Relaxed structures: P-43m Cu3NbSe4(110) on I-42d CuBSe2(101)

2 cells of Cu3NbSe4(110) on 3 of CuBSe2(101), with [1-11] along [1-3-1]; the film is strained by −0.5% and −2.3% in the plane and +1.0% along its normal. The learned potential PET-MAD placed the film on the substrate, for up to three pairs of terminations. DFT then relaxed up to 6 Å on each side of the interface, with the rest of the substrate held and the rest of the film rigid, and the same atoms of each slab alone.

The interface (24 B, 60 Cu, 12 Nb and 96 Se atoms), relaxed in r2SCAN+rVV10:
192
Lattice="7.91 5.4954 0 -7.91 5.4954 0 0 0 56" pbc="T T F"
Se -3.991 6.02 6.667
Se 1.282 6.02 6.667
Se 6.555 6.02 6.667
Se -1.547 3.812 7.364
Se 3.727 3.812 7.364
Se 1.09 9.307 7.364
B -2.347 1.992 7.55
B -4.984 7.487 7.55
B 0.29 7.487 7.55
B -2.644 5.412 8.085
B 2.629 5.412 8.085
B -0.008 10.907 8.085
Se 1.237 1.632 8.48
Se -1.399 7.128 8.48
Se 3.874 7.128 8.48
Cu -0.058 3.471 9.212
Cu -2.695 8.966 9.212
Cu 2.579 8.966 9.212
Se -3.705 5.069 9.839
Se 1.568 5.069 9.839
Se 6.841 5.069 9.839
Cu -5.27 6.785 10.372
Cu 0.004 6.785 10.372
Cu 5.277 6.785 10.372
Se -1.321 3.096 11.187
Se 3.953 3.096 11.187
Se 1.316 8.592 11.187
B -2.639 4.658 11.563
B 2.634 4.658 11.563
B -0.002 10.153 11.563
Se 1.075 0.86 12.131
Se -1.562 6.356 12.131
Se 3.712 6.356 12.131
B 0 2.55 12.709
B -2.637 8.046 12.709
B 2.637 8.046 12.709
Se -3.955 4.124 13.074
Se 1.318 4.124 13.074
Se -1.318 9.619 13.074
Cu -5.273 5.931 13.866
Cu 0 5.931 13.866
Cu 5.273 5.931 13.866
Se -1.075 2.125 14.444
Se -3.712 7.621 14.444
Se 1.562 7.621 14.444
Cu -2.637 3.815 15.023
Cu 2.637 3.815 15.023
Cu 0 9.311 15.023
Se -6.592 5.622 15.814
Se -1.318 5.622 15.814
Se 3.955 5.622 15.814
B 0 1.7 16.179
B -2.637 7.196 16.179
B 2.637 7.196 16.179
Se -4.198 3.39 16.758
Se 1.075 3.39 16.758
Se -1.562 8.886 16.758
B -5.273 5.08 17.336
B 0 5.08 17.336
B 5.273 5.08 17.336
Se -1.318 1.158 17.701
Se -3.955 6.654 17.701
Se 1.318 6.654 17.701
Cu -2.637 2.965 18.493
Cu 2.637 2.965 18.493
Cu 0 8.461 18.493
Se -6.344 4.648 19.094
Se 4.186 4.638 19.056
Se -1.106 4.693 19.056
Cu -0.024 0.8 19.639
Cu -2.72 6.337 19.706
Cu 2.624 6.329 19.659
Se 1.243 2.672 20.308
Se 3.935 8.15 20.417
Se -1.325 8.112 20.46
B -5.266 4.208 20.84
B -0.061 4.234 20.784
B 5.255 4.189 20.789
Se 6.294 5.897 21.313
Se 1.076 5.89 21.413
Se -4.252 5.919 21.48
B 2.484 2.126 21.847
B -2.689 2.115 21.944
B -0.047 7.561 22.008
Se 3.858 3.675 22.27
Se -1.378 3.753 22.3
Se 1.313 9.123 22.393
Cu -7.767 5.589 22.732
Cu 2.694 5.723 23.178
Cu -2.645 5.598 23.266
Se 1.27 1.977 23.467
Se 4.581 7.038 23.749
Cu 0.727 4.314 23.836
Se -0.794 7.1 23.894
Cu -2.832 8.104 23.895
Cu 2.761 8.406 24.109
Cu -5.833 6.309 25.199
Cu 1.118 6.434 25.225
Se -4.056 4.816 25.254
Se 2.665 4.545 25.43
Se 5.317 7.277 27.213
Se 1.337 7.732 27.248
Se 1.283 1.745 27.282
Cu -4.374 3.353 27.27
Nb 3.195 6.109 27.26
Nb -4.445 6.09 27.363
Se -2.666 7.714 27.421
Cu 3.067 3.315 27.532
Se -0.638 4.782 29.279
Cu 5.225 6.139 29.31
Cu -2.587 6.213 29.342
Cu 1.27 6.286 29.251
Se -0.665 10.231 29.318
Se -4.473 4.656 29.35
Se 3.183 4.831 29.369
Cu -6.5 5.999 29.355
Nb -0.642 0.659 31.31
Se 1.376 2.044 31.311
Se -2.644 2.067 31.311
Cu -0.625 3.409 31.314
Nb -0.642 6.155 31.31
Se 1.376 7.54 31.311
Se -2.644 7.563 31.311
Cu -0.625 8.904 31.314
Se -4.602 4.763 33.308
Se -0.645 4.763 33.328
Se 3.307 4.763 33.308
Cu -6.579 6.172 33.323
Cu -2.625 6.17 33.312
Cu 1.33 6.172 33.323
Cu 5.285 6.17 33.312
Se -0.645 10.259 33.328
Se -2.579 2.044 35.325
Se 1.311 2.067 35.325
Cu -4.58 3.409 35.328
Cu 3.33 3.409 35.328
Nb -4.597 6.155 35.325
Nb 3.313 6.155 35.325
Se -2.579 7.54 35.325
Se 1.311 7.563 35.325
Se -4.6 4.763 37.342
Se -0.647 4.763 37.323
Se 3.31 4.763 37.342
Cu -6.58 6.17 37.326
Cu -2.624 6.172 37.337
Cu 1.33 6.17 37.326
Cu 5.285 6.172 37.337
Se -0.647 10.258 37.323
Nb -0.642 0.659 39.339
Se 1.376 2.044 39.34
Se -2.644 2.067 39.339
Cu -0.625 3.409 39.343
Nb -0.642 6.155 39.339
Se 1.376 7.54 39.34
Se -2.644 7.563 39.339
Cu -0.625 8.904 39.343
Se -4.602 4.763 41.337
Se 3.307 4.763 41.337
Cu -2.625 6.17 41.34
Cu 5.285 6.17 41.34
Se -0.645 4.763 41.357
Cu -6.579 6.172 41.352
Cu 1.33 6.172 41.352
Se -0.645 10.259 41.357
Se -2.579 2.044 43.354
Se 1.311 2.067 43.354
Cu -4.58 3.409 43.357
Cu 3.33 3.409 43.357
Nb -4.597 6.155 43.353
Nb 3.313 6.155 43.353
Se -2.579 7.54 43.354
Se 1.311 7.563 43.354
Cu -2.59 6.124 45.328
Cu 5.32 6.124 45.328
Se -4.597 4.759 45.363
Se -0.597 4.77 45.379
Se 3.313 4.759 45.363
Cu -6.56 6.223 45.38
Cu 1.35 6.223 45.38
Se -0.597 10.265 45.379
Se -2.702 2.063 47.271
Se -2.702 7.559 47.271
Nb -0.619 0.659 47.4
Se 1.339 2.055 47.395
Cu -0.668 3.403 47.374
Nb -0.619 6.154 47.4
Se 1.339 7.551 47.395
Cu -0.668 8.898 47.374
Cu -2.706 5.941 48.934
Cu 5.204 5.941 48.934
Se -0.822 4.705 49.4
Se -0.822 10.2 49.4

The strained slab of P-43m Cu3NbSe4(110) alone (36 Cu, 12 Nb and 48 Se atoms), relaxed in r2SCAN+rVV10:
96
Lattice="7.91 5.4954 0 -7.91 5.4954 0 0 0 38.4" pbc="T T F"
Se -4.856 4.75 7.136
Se 3.054 4.75 7.136
Cu -6.732 6.006 7.59
Cu 1.178 6.006 7.59
Se -2.692 2.09 9.13
Nb -4.653 6.184 9.142
Nb 3.257 6.184 9.142
Se -2.692 7.586 9.13
Cu -4.707 3.436 9.162
Cu 3.203 3.436 9.162
Se 1.174 2.099 9.271
Se 1.174 7.595 9.271
Cu -2.681 6.253 11.145
Cu 5.229 6.253 11.145
Se -4.625 4.792 11.169
Se -0.713 4.795 11.166
Se 3.285 4.792 11.169
Cu -6.605 6.155 11.202
Cu 1.305 6.155 11.202
Se -0.713 10.291 11.166
Nb -0.71 0.696 13.176
Se -2.712 2.103 13.177
Se 1.308 2.08 13.177
Cu -0.693 3.445 13.18
Nb -0.71 6.191 13.176
Se -2.712 7.599 13.177
Se 1.308 7.576 13.177
Cu -0.693 8.94 13.18
Se -4.671 4.799 15.174
Se -0.713 4.799 15.194
Se 3.239 4.799 15.174
Cu -6.648 6.208 15.189
Cu -2.693 6.206 15.178
Cu 1.262 6.208 15.189
Cu 5.217 6.206 15.178
Se -0.713 10.295 15.194
Se -2.647 2.08 17.192
Se 1.243 2.103 17.191
Cu -4.648 3.445 17.194
Cu 3.262 3.445 17.194
Nb -4.665 6.191 17.191
Nb 3.245 6.191 17.191
Se -2.647 7.576 17.192
Se 1.243 7.599 17.191
Se -4.668 4.799 19.208
Se -0.716 4.799 19.189
Se 3.242 4.8 19.208
Cu -6.648 6.206 19.192
Cu -2.693 6.208 19.203
Cu 1.262 6.206 19.192
Cu 5.217 6.208 19.203
Se -0.716 10.294 19.189
Nb -0.71 0.696 21.205
Se -2.712 2.103 21.206
Se 1.308 2.08 21.206
Cu -0.693 3.445 21.209
Nb -0.71 6.191 21.205
Se -2.712 7.599 21.206
Se 1.308 7.576 21.206
Cu -0.693 8.94 21.209
Se -4.671 4.799 23.203
Se -0.713 4.799 23.223
Se 3.239 4.799 23.203
Cu -6.648 6.208 23.218
Cu -2.693 6.206 23.207
Cu 1.262 6.208 23.218
Cu 5.217 6.206 23.207
Se -0.713 10.295 23.223
Se -2.647 2.08 25.221
Se 1.243 2.103 25.22
Cu -4.648 3.445 25.223
Cu 3.262 3.445 25.223
Nb -4.665 6.191 25.22
Nb 3.245 6.191 25.22
Se -2.647 7.576 25.221
Se 1.243 7.599 25.22
Se -4.665 4.795 27.23
Se -0.665 4.806 27.245
Se 3.245 4.795 27.23
Cu -2.658 6.161 27.194
Cu 5.252 6.161 27.194
Cu -6.628 6.259 27.247
Cu 1.282 6.259 27.247
Se -0.665 10.302 27.245
Se -2.77 2.1 29.137
Se -2.77 7.595 29.137
Cu -0.736 3.439 29.24
Cu -0.736 8.934 29.24
Nb -0.687 0.695 29.267
Se 1.271 2.091 29.261
Nb -0.687 6.191 29.267
Se 1.271 7.587 29.261
Cu -2.775 5.977 30.8
Cu 5.135 5.978 30.8
Se -0.89 4.741 31.266
Se -0.89 10.237 31.266

The interface (24 B, 60 Cu, 12 Nb and 96 Se atoms), relaxed in r2SCAN+rVV10:
192
Lattice="7.91 5.4954 0 -7.91 5.4954 0 0 0 56" pbc="T T F"
Se -3.314 2.655 6.64
Se 1.959 2.655 6.64
Se -0.678 8.151 6.64
Cu 0.083 1.523 6.91
Cu -2.554 7.018 6.91
Cu 2.72 7.018 6.91
Cu -5.023 3.924 7.692
Cu 0.25 3.924 7.692
Cu 5.524 3.924 7.692
Se -4.029 6.006 8.242
Se 1.244 6.006 8.242
Se 6.517 6.006 8.242
B -2.696 2.156 8.541
B 2.577 2.156 8.541
B -0.06 7.652 8.541
Se -1.565 3.82 9.169
Se 3.709 3.82 9.169
Se 1.072 9.315 9.169
B 0.003 0.025 9.739
B -2.634 5.52 9.739
B 2.639 5.52 9.739
Se 1.303 1.599 10.105
Se -1.333 7.095 10.105
Se 3.94 7.095 10.105
Cu -0.002 3.41 10.895
Cu -2.639 8.906 10.895
Cu 2.634 8.906 10.895
Se -3.711 5.089 11.47
Se 1.562 5.089 11.47
Se 6.835 5.089 11.47
Cu -5.273 6.781 12.045
Cu 0 6.781 12.045
Cu 5.273 6.781 12.045
Se -1.318 3.092 12.836
Se 3.955 3.092 12.836
Se 1.318 8.588 12.836
B -2.637 4.666 13.201
B 2.637 4.666 13.201
B 0 10.161 13.201
Se 1.075 0.86 13.78
Se -1.562 6.356 13.78
Se 3.712 6.356 13.78
B 0 2.55 14.358
B -2.637 8.046 14.358
B 2.637 8.046 14.358
Se -3.955 4.124 14.723
Se 1.318 4.124 14.723
Se -1.318 9.619 14.723
Cu -5.273 5.931 15.515
Cu 0 5.931 15.515
Cu 5.273 5.931 15.515
Se -1.075 2.125 16.093
Se -3.712 7.621 16.093
Se 1.562 7.621 16.093
Cu -2.637 3.815 16.671
Cu 2.637 3.815 16.671
Cu 0 9.311 16.671
Se -6.592 5.622 17.463
Se -1.318 5.622 17.463
Se 3.955 5.622 17.463
B 0 1.7 17.828
B -2.637 7.196 17.828
B 2.637 7.196 17.828
Se -4.198 3.39 18.406
Se 1.075 3.39 18.406
Se -1.562 8.886 18.406
B -5.283 5.072 18.99
B -0.011 5.081 18.989
B 5.266 5.078 18.968
Se -1.339 1.158 19.342
Se -3.95 6.627 19.369
Se 1.32 6.64 19.378
Cu -0.013 8.449 20.132
Cu 2.643 2.941 20.16
Cu -2.648 2.971 20.153
Se -6.351 4.621 20.725
Se 4.217 4.649 20.695
Se -1.086 4.672 20.707
Cu -0.105 0.697 21.285
Cu 2.69 6.36 21.307
Cu -2.73 6.282 21.401
Se 1.19 2.541 21.966
Se -1.358 8.091 22.039
Se 3.956 8.167 22.098
B -0.002 4.232 22.402
B -5.3 4.247 22.48
B 5.25 4.21 22.461
B 2.863 2.205 22.909
Se 1.124 5.847 23.149
Se 6.341 5.863 23.096
Se -4.249 5.89 23.212
B 0.084 7.6 23.372
B -2.561 2.223 23.588
Se 3.75 3.754 23.76
Se -1.191 3.678 23.935
Se 1.322 9.078 24.033
Cu -0.414 10.577 24.956
Cu -0.059 6.17 25.202
Se 4.457 7.489 25.406
Se -1.805 7.685 25.368
Cu -2.393 3.404 27.092
Se -0.116 4.636 27.13
Nb 5.727 6.138 27.12
Se -4.142 5.024 27.171
Se -0.005 10.434 27.233
Nb -2.024 6.172 27.261
Se 3.964 4.543 27.435
Cu -1.828 8.913 27.469
Se -2.119 2.083 29.13
Se 1.914 2.053 29.244
Cu -0.008 5.994 29.169
Se 1.921 7.482 29.203
Cu -0.131 0.766 29.276
Cu 3.926 6.071 29.262
Cu -3.993 6.155 29.272
Se -1.936 7.449 29.359
Cu 1.893 3.369 31.237
Se -3.998 4.711 31.234
Se -0.108 4.734 31.235
Se 3.912 4.711 31.234
Nb -6 6.118 31.234
Nb 1.91 6.118 31.234
Cu 1.893 8.865 31.237
Se -0.108 10.229 31.235
Cu -0.062 0.606 33.246
Se -2.039 2.015 33.232
Cu -4.017 6.103 33.235
Cu -0.063 6.102 33.246
Cu 3.893 6.103 33.235
Se -2.04 7.51 33.232
Se 1.913 2.014 33.251
Se 1.913 7.51 33.251
Se -4.063 4.734 35.249
Se -0.043 4.711 35.248
Se 3.847 4.734 35.249
Nb -2.045 6.118 35.248
Nb 5.865 6.118 35.248
Se -0.043 10.206 35.248
Cu -2.062 3.369 35.252
Cu -2.062 8.865 35.252
Cu -0.062 0.608 37.249
Se 1.915 2.015 37.246
Cu -0.062 6.103 37.249
Se 1.915 7.51 37.246
Se -2.042 2.014 37.266
Cu -4.017 6.102 37.261
Cu 3.892 6.102 37.261
Se -2.042 7.51 37.266
Cu 1.893 3.369 39.266
Se -3.998 4.711 39.263
Se -0.108 4.734 39.264
Se 3.912 4.711 39.263
Nb -6 6.118 39.263
Nb 1.91 6.118 39.263
Cu 1.893 8.865 39.266
Se -0.108 10.229 39.264
Cu -0.062 0.606 41.275
Se -2.039 2.015 41.26
Se 1.913 2.014 41.28
Cu -4.017 6.103 41.264
Cu -0.063 6.102 41.275
Cu 3.893 6.103 41.264
Se -2.04 7.51 41.26
Se 1.913 7.51 41.28
Cu -2.062 3.369 43.281
Se -4.063 4.734 43.278
Se -0.043 4.711 43.277
Se 3.847 4.734 43.278
Nb -2.045 6.118 43.277
Nb 5.865 6.118 43.277
Cu -2.062 8.865 43.281
Se -0.043 10.206 43.277
Cu -0.082 0.555 45.304
Se -2.045 2.018 45.287
Se 1.865 2.008 45.303
Cu -4.052 6.149 45.251
Cu -0.082 6.05 45.304
Cu 3.858 6.149 45.251
Se -2.045 7.514 45.287
Se 1.865 7.503 45.303
Se -3.94 4.714 47.194
Se 3.97 4.714 47.194
Cu 1.936 3.375 47.297
Se -0.071 4.722 47.319
Nb -6.023 6.119 47.324
Nb 1.886 6.119 47.324
Cu 1.936 8.871 47.297
Se -0.071 10.218 47.319
Cu -3.936 6.332 48.857
Cu 3.974 6.332 48.857
Se 2.09 2.073 49.324
Se 2.09 7.568 49.324
